Relaxed structures: Si/Ge on Si0.92Sn0.08(001)

Each layer is strained to the substrate's lattice, and an alloy is one quasirandom cell.

Bulk Ge, strained in its (001) plane (Ge4), relaxed in r2SCAN+rVV10:
{"group": "I4_1/amd", "origin": 2, "cell": {"a": 3.903, "c": 5.747}, "sites": [["Ge", "4a", 0, 0.25, 0.875]]}

A superlattice of the two layers (Ge12Si12), relaxed in r2SCAN:
24
Lattice="3.9032 0 0 0 3.9032 0 0 0 33.3345" pbc="T T T"
Si 0 0 0.683
Si 1.952 0 2.016
Si 1.952 1.952 3.356
Si 0 1.952 4.696
Si 0 0 6.036
Si 1.952 0 7.376
Si 1.952 1.952 8.716
Si 0 1.952 10.056
Si 0 0 11.396
Si 1.952 0 12.736
Si 1.952 1.952 14.077
Si 0 1.952 15.41
Ge 0 0 16.794
Ge 1.952 0 18.238
Ge 1.952 1.952 19.677
Ge 0 1.952 21.116
Ge 0 0 22.555
Ge 1.952 0 23.994
Ge 1.952 1.952 25.433
Ge 0 1.952 26.873
Ge 0 0 28.312
Ge 1.952 0 29.751
Ge 1.952 1.952 31.189
Ge 0 1.952 32.634
